Relaxed point defects in SiCu2S3 (Imm2)

Each is one defect in a periodic cell, named by the atoms that it adds and removes. Nearby atoms may have rearranged, and its site needn't be the most stable one. Unless it was free, the lattice is the bulk crystal's, which may come from another functional.

One S vacancy (Cu18S26Si9, charge -2), loosely relaxed in r2SCAN:
53
Lattice="0 -10.9025 0 -10.9176 0 0 -5.4588 -5.4512 -7.911" pbc="T T T"
Cu -12.787 -12.828 -7.786
Cu -9.214 -12.805 -7.814
Cu -12.708 -9.003 -7.797
Cu -9.153 -9.047 -7.828
Cu -12.69 -5.46 -7.801
Cu -9.13 -5.467 -7.791
S -5.494 -10.868 -6.7
S -5.388 -7.272 -6.661
S -5.316 -14.604 -6.595
S -12.712 -10.889 -6.478
S -9.166 -10.898 -6.497
S -9.093 -14.552 -6.394
S -9.107 -7.257 -6.401
S -12.719 -14.578 -6.323
S -12.727 -7.217 -6.331
Si -10.938 -10.882 -5.379
Si -10.891 -14.558 -5.308
Si -10.897 -7.228 -5.3
Cu -7.268 -10.923 -5.213
Cu -7.165 -7.256 -5.158
Cu -7.155 -3.724 -5.169
Cu -3.739 -10.916 -5.146
Cu -3.675 -6.732 -4.85
Cu -3.696 -4.206 -4.844
S -10.891 -12.678 -4.011
S -10.914 -9.06 -3.99
S -3.709 -12.823 -3.888
S -3.74 -8.965 -3.883
S -10.863 -5.436 -3.938
S -7.202 -12.724 -3.838
S -7.232 -9.112 -3.824
S -6.939 -5.475 -3.771
Si -4.827 -5.445 -3.212
Si -5.458 -1.838 -2.662
Si -5.485 -9.057 -2.648
Cu -8.979 -5.495 -2.598
Cu -2.602 -5.45 -2.648
Cu -9.117 -1.841 -2.558
Cu -1.823 -1.78 -2.583
Cu -9.143 -9.097 -2.526
Cu -1.867 -9.05 -2.536
S -5.417 -10.897 -1.372
S -5.451 -3.499 -1.356
S -5.513 -7.418 -1.324
S -1.893 -7.141 -1.267
S -1.813 -3.649 -1.28
S -9.111 -10.915 -1.181
S -1.729 -10.869 -1.167
S -9.184 -7.252 -1.195
S -9.13 -3.658 -1.219
Si -0.11 -7.259 -0.131
Si -10.955 -3.664 -0.144
Si -10.872 -0.003 -0.004

One S vacancy (Cu18S26Si9, charge -1, atomic moments summing to 0.5 μB), loosely relaxed in r2SCAN:
53
Lattice="0 -10.9025 0 -10.9176 0 0 -5.4588 -5.4512 -7.911" pbc="T T T"
Cu -12.744 -12.831 -7.773
Cu -9.184 -12.801 -7.827
Cu -9.15 -9.074 -7.819
Cu -12.701 -9.013 -7.792
Cu -12.694 -5.462 -7.801
Cu -9.143 -5.463 -7.798
S -5.411 -14.524 -6.676
S -5.463 -10.885 -6.673
S -5.413 -7.243 -6.678
S -12.684 -10.896 -6.483
S -9.144 -10.915 -6.492
S -9.117 -14.552 -6.407
S -9.125 -7.26 -6.423
S -12.749 -14.588 -6.318
S -12.748 -7.221 -6.333
Si -10.918 -10.899 -5.374
Si -10.912 -14.561 -5.314
Si -10.91 -7.233 -5.313
Cu -7.26 -10.928 -5.203
Cu -3.683 -10.908 -5.154
Cu -7.187 -7.263 -5.183
Cu -7.177 -3.71 -5.17
Cu -3.665 -6.722 -4.727
Cu -3.675 -4.17 -4.707
S -10.905 -12.694 -4.004
S -10.907 -9.069 -4.006
S -3.721 -12.819 -3.89
S -3.73 -8.96 -3.888
S -10.892 -5.441 -3.944
S -7.224 -12.726 -3.831
S -7.229 -9.096 -3.83
S -6.966 -5.472 -3.794
Si -4.925 -5.412 -3.035
Si -5.473 -12.736 -2.677
Si -5.48 -9.047 -2.669
Cu -2.546 -5.459 -2.68
Cu -1.842 -9.083 -2.581
Cu -8.992 -5.492 -2.601
Cu -1.835 -1.822 -2.586
Cu -9.141 -9.1 -2.546
Cu -9.138 -1.829 -2.543
S -5.425 -10.89 -1.379
S -5.473 -7.352 -1.359
S -5.434 -3.545 -1.376
S -1.822 -7.206 -1.25
S -1.803 -3.664 -1.256
S -9.121 -10.899 -1.185
S -1.773 -10.889 -1.207
S -9.133 -7.264 -1.199
S -9.121 -3.651 -1.213
Si -10.915 -10.886 -0.074
Si -10.956 -7.244 -0.14
Si -10.935 -3.658 -0.135

One Si vacancy (Cu18S27Si8, charge -4), relaxed in r2SCAN:
53
Lattice="0 -10.9025 0 -10.9176 0 0 -5.4588 -5.4512 -7.911" pbc="T T T"
Si -5.46 -16.338 -7.902
Cu -12.701 -12.785 -7.877
Cu -9.179 -12.777 -7.856
Cu -12.699 -9.058 -7.858
Cu -9.167 -9.067 -7.844
Cu -12.691 -5.459 -7.796
Cu -9.15 -5.464 -7.786
S -5.465 -10.874 -6.667
S -5.432 -14.518 -6.583
S -5.429 -7.238 -6.607
S -12.684 -10.902 -6.495
S -9.139 -10.903 -6.495
S -12.689 -14.522 -6.428
S -9.096 -14.529 -6.422
S -12.686 -7.274 -6.432
S -9.104 -7.275 -6.424
Si -10.901 -14.552 -5.368
Si -10.92 -10.897 -5.385
Si -10.903 -7.24 -5.36
Cu -7.252 -10.928 -5.191
Cu -3.707 -10.927 -5.201
Cu -7.257 -7.164 -5.081
Cu -3.653 -7.214 -5.101
Cu -7.225 -3.815 -5.085
Cu -3.663 -3.755 -5.084
S -10.903 -12.679 -4.025
S -10.908 -9.068 -4.026
S -10.894 -5.42 -4.03
S -7.205 -12.712 -3.813
S -3.71 -12.706 -3.822
S -7.207 -9.106 -3.818
S -3.709 -9.114 -3.826
S -3.762 -5.478 -3.762
S -7.122 -5.474 -3.674
Cu -12.778 -5.468 -2.71
Cu -9.065 -5.464 -2.651
Cu -1.822 -9.091 -2.559
Si -5.466 -9.024 -2.614
Si -5.465 -1.857 -2.609
Cu -1.818 -1.833 -2.566
Cu -9.129 -9.095 -2.54
Cu -9.123 -1.827 -2.539
S -5.442 -10.88 -1.361
S -5.465 -7.375 -1.362
S -5.46 -3.484 -1.338
S -9.149 -10.892 -1.151
S -1.746 -10.894 -1.162
S -9.161 -7.233 -1.205
S -1.776 -7.221 -1.222
S -1.772 -3.651 -1.211
S -9.157 -3.643 -1.192
Si -10.941 -7.287 -0.093
Si -10.938 -3.6 -0.087

One Si vacancy (Cu18S27Si8, charge -3, atomic moments summing to 0.8 μB), loosely relaxed in r2SCAN:
53
Lattice="0 -10.9025 0 -10.9176 0 0 -5.4588 -5.4512 -7.911" pbc="T T T"
Cu -12.681 -12.786 -7.86
Cu -9.18 -12.775 -7.853
Cu -9.172 -9.061 -7.835
Cu -12.691 -9.042 -7.845
Cu -12.691 -5.456 -7.793
Cu -9.154 -5.463 -7.778
S -5.457 -10.877 -6.665
S -5.432 -14.509 -6.619
S -5.437 -7.264 -6.634
S -12.687 -10.895 -6.491
S -9.141 -10.901 -6.491
S -12.696 -14.526 -6.411
S -9.11 -14.527 -6.413
S -12.688 -7.261 -6.417
S -9.109 -7.269 -6.411
Si -10.922 -10.893 -5.387
Si -10.907 -14.534 -5.345
Si -10.904 -7.251 -5.338
Cu -7.254 -10.931 -5.197
Cu -3.703 -10.923 -5.195
Cu -7.243 -7.21 -5.096
Cu -3.662 -7.237 -5.119
Cu -7.233 -3.774 -5.107
Cu -3.665 -3.727 -5.078
S -10.904 -12.675 -4.01
S -10.903 -9.068 -4.008
S -10.903 -5.419 -3.979
S -7.205 -12.709 -3.811
S -3.712 -12.7 -3.816
S -7.207 -9.119 -3.812
S -3.706 -9.113 -3.821
S -7.111 -5.474 -3.755
S -3.786 -5.483 -3.818
Cu -9.038 -5.467 -2.655
Cu -1.905 -5.463 -2.698
Cu -1.821 -9.096 -2.556
Si -5.464 -9.036 -2.611
Si -5.468 -1.85 -2.603
Cu -1.823 -1.83 -2.563
Cu -9.121 -9.094 -2.536
Cu -9.118 -1.828 -2.541
S -5.459 -7.378 -1.367
S -5.442 -10.881 -1.347
S -5.459 -3.486 -1.339
S -9.138 -10.894 -1.157
S -1.759 -10.896 -1.163
S -9.14 -7.239 -1.196
S -1.776 -7.233 -1.213
S -9.141 -3.642 -1.193
S -1.78 -3.647 -1.206
Si -10.931 -7.273 -0.102
Si -10.932 -3.616 -0.103
Si -10.917 -10.894 -0.028

One interstitial S atom (Cu18S28Si9, charge -2), loosely relaxed in r2SCAN:
55
Lattice="0 -10.9025 0 -10.9176 0 0 -5.4588 -5.4512 -7.911" pbc="T T T"
Cu -12.799 -12.738 -7.86
Cu -9.147 -12.73 -7.808
Cu -9.017 -9.14 -7.783
Cu -9.031 -5.444 -7.792
Si -5.622 -12.721 -7.663
S -5.261 -14.89 -6.78
S -5.266 -10.53 -6.769
S -5.41 -7.254 -6.772
S -12.748 -14.588 -6.562
S -12.739 -10.843 -6.571
S -12.666 -7.26 -6.566
S -9.101 -7.268 -6.478
S -9.151 -14.54 -6.411
S -9.143 -10.901 -6.39
S -6.45 -12.733 -5.735
Si -10.994 -14.571 -5.455
Si -10.99 -10.84 -5.452
Si -10.921 -7.253 -5.412
Cu -3.681 -7.279 -5.281
Cu -3.657 -10.838 -5.183
Cu -7.181 -7.308 -5.242
Cu -3.666 -3.706 -5.16
Cu -7.494 -3.56 -4.794
Cu -7.539 -11.049 -4.733
S -11.136 -12.695 -4.202
S -10.921 -9.024 -4.058
S -10.918 -5.457 -4.058
S -3.715 -12.701 -3.887
S -7.208 -9.056 -3.793
S -3.647 -9.021 -3.828
S -7.22 -5.505 -3.794
S -3.652 -5.504 -3.823
S -7.4 -12.74 -3.127
Si -5.423 -12.714 -2.653
Si -5.418 -9.059 -2.704
Si -5.428 -5.462 -2.709
Cu -12.677 -9.074 -2.562
Cu -12.668 -5.517 -2.56
Cu -9.731 -1.828 -2.582
Cu -1.864 -1.835 -2.596
Cu -9.183 -8.98 -2.534
Cu -9.188 -5.579 -2.52
S -9.122 -10.933 -1.409
S -9.131 -3.599 -1.387
S -1.736 -10.919 -1.264
S -5.325 -10.821 -1.344
S -5.457 -7.25 -1.336
S -5.316 -3.678 -1.342
S -1.733 -3.626 -1.264
S -1.773 -7.278 -1.16
S -9.291 -7.271 -1.06
Si -10.829 -10.967 -0.21
Si -10.838 -3.556 -0.196
Cu -7.267 -10.937 -0.082
Cu -7.258 -3.628 -0.082

One interstitial S atom (Cu18S28Si9, charge -1, atomic moments summing to 0.8 μB), loosely relaxed in r2SCAN:
55
Lattice="0 -10.9025 0 -10.9176 0 0 -5.4588 -5.4512 -7.911" pbc="T T T"
Cu -12.722 -9.094 -7.893
Si -5.588 -12.852 -7.788
Cu -12.787 -12.737 -7.835
Cu -9.149 -12.734 -7.84
Cu -9.072 -9.116 -7.808
Cu -9.042 -5.453 -7.795
S -5.175 -14.915 -6.791
S -5.326 -10.564 -6.711
S -5.434 -7.244 -6.728
S -12.756 -14.569 -6.517
S -12.711 -10.874 -6.506
S -12.697 -7.251 -6.526
S -9.129 -7.263 -6.476
S -9.2 -14.536 -6.433
S -9.123 -10.901 -6.439
S -6.434 -12.92 -5.868
Si -11.008 -14.558 -5.41
Si -10.941 -10.87 -5.411
Si -10.938 -7.257 -5.394
Cu -3.668 -10.857 -5.159
Cu -3.702 -7.273 -5.232
Cu -7.229 -7.239 -5.23
Cu -7.085 -10.909 -5.147
Cu -3.635 -3.712 -5.098
Cu -7.719 -3.502 -4.701
S -11.063 -12.705 -4.11
S -10.888 -9.046 -4.05
S -10.943 -5.452 -4.04
S -3.759 -12.706 -3.868
S -7.207 -9.026 -3.828
S -3.658 -9.035 -3.82
S -7.25 -5.451 -3.792
S -3.672 -5.501 -3.779
S -7.381 -12.514 -3.357
Si -5.43 -9.047 -2.705
Si -5.463 -5.44 -2.7
Si -5.458 -12.68 -2.627
Cu -12.663 -9.121 -2.608
Cu -9.513 -1.911 -2.57
Cu -1.896 -1.854 -2.616
Cu -9.141 -9.01 -2.538
Cu -9.217 -5.55 -2.541
Cu -1.764 -5.508 -2.534
S -9.125 -10.948 -1.378
S -1.757 -10.936 -1.266
S -5.351 -10.812 -1.324
S -5.482 -7.246 -1.343
S -9.128 -3.645 -1.276
S -5.403 -3.627 -1.345
S -1.777 -7.321 -1.212
S -1.754 -3.625 -1.242
S -9.25 -7.266 -1.094
Si -10.862 -11.005 -0.217
Si -10.887 -3.54 -0.138
Cu -7.273 -10.921 -0.037

One interstitial Cu atom (Cu19S27Si9, charge +1), loosely relaxed in r2SCAN:
55
Lattice="0 -10.9025 0 -10.9176 0 0 -5.4588 -5.4512 -7.911" pbc="T T T"
Cu -12.669 -9.087 -7.857
Cu -12.689 -12.729 -7.821
Cu -9.127 -12.745 -7.83
Cu -12.687 -5.455 -7.822
Cu -9.114 -5.413 -7.833
Cu -9.044 -9.094 -7.718
S -5.423 -14.515 -6.648
S -5.437 -10.891 -6.632
S -5.43 -7.247 -6.646
S -12.665 -14.525 -6.462
S -12.669 -10.885 -6.476
S -9.14 -10.923 -6.469
S -12.691 -7.258 -6.469
S -9.163 -7.219 -6.495
S -9.109 -14.518 -6.448
Si -10.902 -14.523 -5.351
Si -10.93 -7.263 -5.353
Si -10.915 -10.88 -5.346
Cu -7.262 -10.854 -5.252
Cu -7.277 -7.481 -5.342
Cu -3.664 -10.895 -5.195
Cu -3.677 -7.278 -5.184
Cu -7.222 -3.694 -5.203
Cu -3.671 -3.637 -5.187
S -10.879 -12.691 -4.007
S -10.884 -9.054 -4.001
S -10.904 -5.431 -4.012
S -3.614 -12.696 -3.851
S -7.185 -5.597 -3.892
S -7.154 -12.655 -3.835
S -7.227 -9.101 -3.801
S -3.654 -9.071 -3.833
S -3.64 -5.439 -3.85
Si -5.357 -12.638 -2.706
Si -5.433 -9.06 -2.726
Si -5.405 -5.496 -2.738
Cu -1.772 -9.092 -2.557
Cu -9.165 -5.503 -2.552
Cu -1.777 -5.457 -2.552
Cu -7.332 -3.737 -2.598
Cu -12.671 -1.82 -2.556
Cu -9.144 -9.104 -2.524
Cu -9.126 -1.846 -2.522
S -5.416 -10.841 -1.363
S -5.427 -7.244 -1.362
S -5.329 -3.564 -1.349
S -9.11 -10.906 -1.183
S -1.753 -10.893 -1.196
S -9.115 -7.275 -1.178
S -1.758 -7.257 -1.195
S -1.779 -3.62 -1.193
S -9.176 -3.654 -1.138
Si -10.905 -10.889 -0.092
Si -10.91 -7.268 -0.088
Si -0.054 -3.635 -0.034

One interstitial Si atom (Cu18S27Si10, charge +2), relaxed in r2SCAN:
55
Lattice="0 -10.9025 0 -10.9176 0 0 -5.4588 -5.4512 -7.911" pbc="T T T"
Si -5.625 -12.728 -7.853
Cu -9.093 -9.058 -7.86
Cu -9.063 -5.523 -7.853
Cu -12.798 -12.736 -7.806
Cu -12.695 -9.091 -7.823
Cu -12.676 -5.493 -7.831
S -5.4 -14.693 -6.634
S -5.386 -10.708 -6.615
S -5.438 -7.25 -6.632
S -9.149 -14.555 -6.485
S -12.684 -14.549 -6.485
S -12.681 -10.896 -6.478
S -9.14 -10.873 -6.475
S -12.691 -7.271 -6.455
S -9.112 -7.274 -6.457
Si -7.561 -12.701 -6.324
Si -10.92 -7.267 -5.37
Si -10.976 -14.529 -5.315
Si -10.975 -10.9 -5.306
Cu -3.659 -10.886 -5.167
Cu -7.239 -7.277 -5.19
Cu -3.685 -7.277 -5.175
Cu -3.669 -3.686 -5.178
Cu -7.184 -10.777 -5.083
Cu -7.2 -3.742 -5.093
S -10.892 -12.707 -4
S -10.863 -9.077 -4.01
S -10.859 -5.424 -4.016
S -3.651 -12.723 -3.878
S -3.679 -9.066 -3.819
S -3.676 -5.461 -3.812
S -7.236 -12.698 -3.741
S -7.271 -9.017 -3.74
S -7.269 -5.497 -3.746
Si -5.365 -12.704 -2.691
Si -5.452 -9.088 -2.712
Si -5.452 -5.438 -2.71
Cu -12.682 -9.158 -2.626
Cu -12.671 -5.419 -2.612
Cu -1.792 -1.844 -2.579
Cu -9.191 -5.52 -2.45
Cu -9.201 -1.854 -2.51
Cu -9.206 -9.077 -2.444
S -5.41 -10.894 -1.357
S -5.535 -7.254 -1.372
S -1.769 -7.277 -1.357
S -5.434 -3.601 -1.369
S -9.088 -10.931 -1.197
S -1.724 -10.917 -1.218
S -9.101 -3.64 -1.192
S -1.731 -3.625 -1.203
S -9.27 -7.279 -1.07
Cu -3.686 -7.286 -0.139
Si -10.879 -3.565 -0.078
Si -10.872 -0.067 -0.094

One interstitial Si atom (Cu18S27Si10, charge +1, atomic moments summing to 0.6 μB), loosely relaxed in r2SCAN:
55
Lattice="0 -10.9025 0 -10.9176 0 0 -5.4588 -5.4512 -7.911" pbc="T T T"
Cu -9.095 -9.04 -7.874
Cu -9.089 -5.55 -7.862
Cu -12.773 -12.743 -7.789
Si -5.547 -12.737 -7.803
Cu -12.705 -9.088 -7.831
Cu -12.711 -5.491 -7.841
S -5.391 -14.792 -6.656
S -5.374 -10.606 -6.634
S -5.43 -7.245 -6.646
S -12.73 -14.559 -6.472
S -9.222 -14.622 -6.505
S -12.708 -10.887 -6.474
S -9.182 -10.807 -6.471
S -12.69 -7.268 -6.454
S -9.118 -7.278 -6.438
Si -7.365 -12.704 -6.332
Si -10.924 -7.262 -5.352
Si -10.994 -14.562 -5.34
Si -10.977 -10.868 -5.331
Cu -3.677 -10.868 -5.156
Cu -7.233 -7.278 -5.188
Cu -3.685 -7.278 -5.169
Cu -7.231 -3.808 -5.18
Cu -3.703 -3.704 -5.16
Cu -7.18 -10.747 -5.121
S -10.905 -12.706 -4.045
S -10.888 -9.062 -3.991
S -10.89 -5.438 -3.991
S -3.676 -12.721 -3.894
S -7.212 -12.7 -3.776
S -3.671 -9.056 -3.791
S -3.673 -5.472 -3.784
S -7.255 -9.012 -3.729
S -7.264 -5.5 -3.74
Si -5.385 -12.702 -2.696
Si -5.443 -9.069 -2.683
Si -5.452 -5.439 -2.695
Cu -12.682 -9.155 -2.58
Cu -12.68 -5.448 -2.563
Cu -9.191 -1.853 -2.59
Cu -12.712 -1.85 -2.631
Cu -9.199 -9.063 -2.454
Cu -9.196 -5.507 -2.455
S -5.425 -10.89 -1.356
S -5.436 -3.596 -1.37
S -1.743 -7.288 -1.283
S -5.497 -7.244 -1.333
S -9.101 -10.945 -1.239
S -1.738 -10.949 -1.224
S -9.104 -3.61 -1.219
S -1.733 -3.606 -1.218
S -9.228 -7.269 -1.068
Si -10.879 -3.527 -0.09
Si -10.875 -0.095 -0.111
Cu -3.659 -7.28 -0.009

S in place of one Cu atom (Cu17S28Si9, charge +1), loosely relaxed in r2SCAN:
54
Lattice="0 -10.9025 0 -10.9176 0 0 -5.4588 -5.4512 -7.911" pbc="T T T"
Cu -9.176 -12.739 -7.83
Cu -9.164 -9.096 -7.836
Cu -12.728 -9.008 -7.812
Cu -9.086 -5.465 -7.808
Cu -12.744 -12.774 -7.727
S -12.137 -5.261 -7.169
S -5.553 -14.551 -6.694
S -5.458 -10.888 -6.656
S -5.502 -7.242 -6.683
S -9.178 -14.526 -6.456
S -9.122 -10.897 -6.495
S -12.669 -10.842 -6.486
S -9.14 -7.263 -6.468
S -12.702 -7.174 -6.388
S -12.821 -14.443 -6.175
Si -10.882 -10.877 -5.371
Si -10.831 -7.251 -5.253
Cu -7.255 -10.93 -5.21
Cu -3.683 -10.91 -5.209
Cu -7.259 -7.293 -5.189
Cu -3.754 -7.226 -5.233
Cu -7.292 -3.669 -5.179
Cu -3.937 -3.724 -5.157
Si -10.866 -3.61 -5.222
S -10.887 -12.647 -3.978
S -10.904 -9.067 -3.994
S -3.656 -12.763 -3.94
S -7.242 -12.729 -3.852
S -3.656 -9.04 -3.924
S -10.903 -5.436 -3.917
S -7.241 -9.101 -3.847
S -7.26 -5.468 -3.814
S -3.718 -5.476 -3.777
Si -5.433 -12.736 -2.823
Si -5.441 -9.115 -2.804
Si -5.512 -5.477 -2.679
Cu -1.821 -9.117 -2.588
Cu -1.821 -1.862 -2.597
Cu -9.14 -9.141 -2.518
Cu -9.115 -5.495 -2.474
Cu -1.823 -5.486 -2.515
Cu -9.138 -1.823 -2.522
S -5.213 -10.945 -1.593
S -5.485 -7.313 -1.367
S -5.457 -3.601 -1.393
S -1.812 -10.922 -1.255
S -9.161 -10.925 -1.171
S -9.144 -7.307 -1.151
S -1.799 -7.296 -1.196
S -9.148 -3.629 -1.18
S -1.789 -3.631 -1.203
Si -10.955 -10.915 -0.173
Si -10.955 -7.274 -0.078
Si -10.945 -3.631 -0.082

Cu in place of one S atom (Cu19S26Si9, charge +1), loosely relaxed in r2SCAN:
54
Lattice="0 -10.9025 0 -10.9176 0 0 -5.4588 -5.4512 -7.911" pbc="T T T"
Cu -9.101 -12.696 -7.854
Cu -12.756 -5.494 -7.85
Cu -9.098 -5.494 -7.854
Cu -12.765 -12.713 -7.839
Si -5.471 -12.716 -7.844
Cu -12.734 -9.103 -7.836
Cu -9.142 -9.092 -7.826
Si -5.469 -5.473 -7.826
S -5.474 -10.798 -6.646
S -5.473 -7.372 -6.648
S -12.689 -14.541 -6.515
S -9.133 -14.53 -6.533
S -12.704 -10.894 -6.467
S -9.159 -10.889 -6.474
S -12.704 -7.278 -6.469
S -9.155 -7.271 -6.475
Cu -5.409 -14.539 -6.441
Si -10.915 -14.532 -5.391
Si -10.939 -10.875 -5.352
Si -10.937 -7.295 -5.357
Cu -7.281 -10.808 -5.207
Cu -3.714 -10.815 -5.214
Cu -7.282 -7.36 -5.202
Cu -3.714 -7.372 -5.21
Cu -7.512 -3.614 -4.998
Cu -14.237 -3.65 -4.885
S -10.904 -12.707 -4.03
S -10.907 -9.068 -3.978
S -10.885 -5.425 -4.045
S -7.237 -12.648 -3.881
S -3.719 -12.647 -3.889
S -7.211 -5.49 -3.898
S -3.693 -5.541 -3.853
S -7.267 -9.077 -3.763
S -3.652 -9.088 -3.753
Si -5.471 -12.711 -2.718
Si -5.46 -9.078 -2.703
Si -5.456 -5.458 -2.726
Cu -9.095 -5.456 -2.592
Cu -12.667 -5.433 -2.61
Cu -1.827 -1.858 -2.615
Cu -9.096 -1.836 -2.583
Cu -9.152 -9.095 -2.404
Cu -1.777 -9.095 -2.409
S -5.46 -10.913 -1.369
S -5.471 -7.238 -1.366
S -5.456 -3.621 -1.4
S -9.176 -10.965 -1.175
S -1.739 -10.968 -1.173
S -9.172 -7.207 -1.178
S -1.742 -7.2 -1.174
S -9.136 -3.641 -1.229
S -1.803 -3.637 -1.227
Si -10.936 -3.649 -0.115

Cu in place of one S atom (Cu19S26Si9, charge -1), loosely relaxed in r2SCAN:
54
Lattice="0 -10.9025 0 -10.9176 0 0 -5.4588 -5.4512 -7.911" pbc="T T T"
Cu -12.775 -12.718 -7.9
Cu -9.098 -12.717 -7.861
Cu -12.743 -9.105 -7.87
Cu -12.751 -5.497 -7.873
Cu -9.098 -5.484 -7.852
Si -5.473 -12.724 -7.759
Cu -9.129 -9.093 -7.847
Si -5.467 -5.45 -7.718
S -5.463 -10.738 -6.656
S -5.456 -7.412 -6.631
S -12.685 -14.527 -6.529
S -9.122 -14.529 -6.502
S -12.703 -10.896 -6.489
S -9.154 -10.889 -6.486
S -12.696 -7.278 -6.474
S -9.147 -7.27 -6.471
Cu -5.445 -14.528 -6.446
Si -10.919 -14.518 -5.4
Si -10.937 -10.874 -5.374
Si -10.931 -7.278 -5.361
Cu -7.268 -10.816 -5.232
Cu -3.706 -10.823 -5.216
Cu -7.266 -7.376 -5.207
Cu -3.693 -7.366 -5.192
Cu -14.268 -3.652 -4.934
Cu -7.515 -3.645 -4.94
S -10.91 -5.417 -4.051
S -10.907 -12.687 -4.043
S -10.907 -9.067 -4.001
S -3.704 -12.654 -3.887
S -7.226 -12.647 -3.879
S -7.234 -5.525 -3.841
S -3.69 -5.527 -3.84
S -7.262 -9.093 -3.743
S -3.64 -9.094 -3.743
Si -5.467 -12.71 -2.734
Si -5.457 -9.083 -2.702
Si -5.465 -5.465 -2.731
Cu -9.118 -12.687 -2.601
Cu -12.658 -5.489 -2.585
Cu -9.184 -5.488 -2.579
Cu -1.814 -1.802 -2.609
Cu -9.199 -9.115 -2.446
Cu -1.746 -9.115 -2.445
S -5.444 -10.911 -1.366
S -5.45 -7.242 -1.359
S -5.449 -3.609 -1.404
S -9.148 -3.621 -1.262
S -1.775 -3.625 -1.253
S -9.212 -7.23 -1.18
S -1.722 -7.231 -1.163
S -1.712 -10.953 -1.142
S -9.2 -10.949 -1.146
Si -10.926 -3.625 -0.114

Cu in place of one S atom (Cu19S26Si9, charge -3), loosely relaxed in r2SCAN:
54
Lattice="0 -10.9025 0 -10.9176 0 0 -5.4588 -5.4512 -7.911" pbc="T T T"
Si -5.844 -12.78 -7.883
Cu -12.693 -16.268 -7.817
Si -16.286 -5.411 -7.837
Cu -9.085 -5.398 -7.787
Cu -13.091 -12.938 -7.614
S -5.515 -10.665 -6.68
S -5.489 -7.285 -6.673
S -12.559 -7.28 -6.582
S -9.081 -14.444 -6.464
S -12.731 -10.887 -6.522
S -9.195 -10.834 -6.548
S -9.067 -7.255 -6.495
S -5.11 -14.931 -6.265
S -12.743 -14.645 -6.185
Cu -14.496 -7.278 -5.518
Si -10.958 -10.84 -5.406
Si -10.842 -7.252 -5.373
Si -10.846 -14.508 -5.319
Cu -7.326 -10.808 -5.251
Cu -3.747 -10.787 -5.214
Cu -7.153 -3.675 -5.248
Cu -7.248 -7.229 -5.109
Cu -3.539 -4.725 -4.702
S -10.686 -5.435 -4.053
S -10.891 -12.6 -4.047
S -10.955 -9.032 -4.045
S -7.186 -12.658 -3.918
S -3.678 -12.639 -3.912
S -7.329 -9.074 -3.777
S -3.831 -8.897 -3.759
S -7.185 -5.403 -3.773
Cu -3.449 -6.633 -3.232
Si -5.22 -5.348 -2.913
Cu -12.578 -5.121 -2.903
Si -5.428 -12.638 -2.763
Cu -9.092 -12.683 -2.616
Cu -1.819 -12.49 -2.6
Si -5.626 -9.054 -2.544
Cu -9.265 -9.047 -2.486
Cu -1.859 -8.904 -2.51
Cu -9.037 -5.527 -2.428
S -5.379 -3.509 -1.512
S -5.424 -10.91 -1.357
S -2.008 -6.898 -1.42
S -1.734 -3.479 -1.329
S -9.116 -10.899 -1.178
S -9.112 -3.58 -1.242
S -1.672 -10.714 -1.119
S -5.784 -7.607 -1.073
S -9.393 -7.269 -1.087
Si -10.92 -3.584 -0.139
Cu -3.811 -7.24 -0.017
Cu -7.153 -3.649 -0.036
Cu -3.643 -3.589 -0.029

Cu in place of one S atom (Cu19S26Si9, charge -2, atomic moments summing to 0.6 μB), loosely relaxed in r2SCAN:
54
Lattice="0 -10.9025 0 -10.9176 0 0 -5.4588 -5.4512 -7.911" pbc="T T T"
Si -16.295 -16.306 -7.843
Cu -12.707 -16.276 -7.833
Cu -9.099 -5.402 -7.789
Cu -12.993 -12.946 -7.666
S -5.504 -10.7 -6.681
S -5.491 -7.276 -6.666
S -12.613 -7.27 -6.556
S -9.094 -14.445 -6.472
S -12.718 -10.905 -6.516
S -9.172 -10.845 -6.524
S -9.094 -7.251 -6.492
S -5.131 -14.888 -6.282
S -12.76 -14.653 -6.202
Cu -14.534 -7.428 -5.455
Si -10.948 -10.858 -5.411
Si -10.867 -7.247 -5.375
Si -10.858 -14.511 -5.339
Cu -7.295 -10.827 -5.236
Cu -3.739 -10.827 -5.227
Cu -7.181 -3.668 -5.239
Cu -7.253 -7.231 -5.127
Cu -3.574 -4.694 -4.71
S -10.891 -12.62 -4.032
S -10.95 -9.021 -4.032
S -10.743 -5.424 -4.029
S -7.191 -12.669 -3.906
S -3.676 -12.65 -3.898
S -7.308 -9.07 -3.796
S -3.778 -8.954 -3.754
S -7.192 -5.41 -3.784
Cu -3.487 -6.639 -3.164
Si -5.202 -5.203 -3.064
Si -5.431 -12.637 -2.764
Cu -12.604 -5.1 -2.824
Cu -9.095 -12.683 -2.606
Cu -1.82 -12.494 -2.593
Si -5.604 -9.052 -2.575
Cu -9.238 -9.042 -2.5
Cu -1.825 -8.905 -2.469
Cu -9.071 -5.493 -2.461
S -5.403 -3.531 -1.504
S -5.434 -10.899 -1.353
S -1.983 -6.905 -1.401
S -1.753 -3.456 -1.283
S -9.128 -10.889 -1.187
S -5.705 -7.508 -1.178
S -9.125 -3.577 -1.237
S -1.685 -10.727 -1.11
S -9.325 -7.25 -1.115
Si -10.923 -3.593 -0.118
Si -0.302 -7.338 -0.004
Cu -3.792 -7.234 -0.004
Cu -7.189 -3.653 -0.007
Cu -3.675 -3.605 -0.003
